Relaxed structures from a DFT study of a 5-layer stack of WSe2 in AbA BcB CaC BcB AbA stacking; sites lettered from the bottom, anions in capitals

They can include metastable forms, forms that only their symmetry keeps from distorting, and reference structures, such as a clean host or a free molecule. Many lattices were held, and may come from another functional.

A free-standing sheet (10 Se and 5 W atoms), relaxed in r2SCAN+rVV10:
15
Lattice="2.8606 -1.6516 0 2.8606 1.6516 0 0 0 44" pbc="T T F"
Se 0 0 7.115
W 1.907 0 8.781
Se 0 0 10.45
Se 1.907 0 13.727
W 3.814 0 15.394
Se 1.907 0 17.063
Se 3.814 0 20.333
W 0 0 22
Se 3.814 0 23.667
Se 1.907 0 26.937
W 3.814 0 28.606
Se 1.907 0 30.273
Se 0 0 33.55
W 1.907 0 35.219
Se 0 0 36.885

A free-standing sheet (10 Se and 5 W atoms), relaxed in rev-vdW-DF2:
15
Lattice="2.857 -1.6495 0 2.857 1.6495 0 0 0 44" pbc="T T F"
Se 0 0 7.194
W 1.905 0 8.88
Se 0 0 10.568
Se 1.905 0 13.752
W 3.809 0 15.439
Se 1.905 0 17.128
Se 3.809 0 20.312
W 0 0 22
Se 3.809 0 23.688
Se 1.905 0 26.872
W 3.809 0 28.561
Se 1.905 0 30.248
Se 0 0 33.432
W 1.905 0 35.12
Se 0 0 36.806

A free-standing sheet (10 Se and 5 W atoms), relaxed in optB86b-vdW:
15
Lattice="2.855 -1.6483 0 2.855 1.6483 0 0 0 44" pbc="T T F"
Se 0 0 7.166
W 1.903 0 8.852
Se 0 0 10.542
Se 1.903 0 13.738
W 3.807 0 15.426
Se 1.903 0 17.115
Se 3.807 0 20.312
W 0 0 22
Se 3.807 0 23.688
Se 1.903 0 26.885
W 3.807 0 28.574
Se 1.903 0 30.262
Se 0 0 33.458
W 1.903 0 35.148
Se 0 0 36.834

A free-standing sheet (10 Se and 5 W atoms), relaxed in LDA:
15
Lattice="2.8167 -1.6262 0 2.8167 1.6262 0 0 0 44" pbc="T T F"
Se 0 0 7.476
W 1.878 0 9.146
Se 0 0 10.82
Se 1.878 0 13.898
W 3.756 0 15.569
Se 1.878 0 17.243
Se 3.756 0 20.328
W 0 0 22
Se 3.756 0 23.672
Se 1.878 0 26.757
W 3.756 0 28.431
Se 1.878 0 30.102
Se 0 0 33.18
W 1.878 0 34.854
Se 0 0 36.524
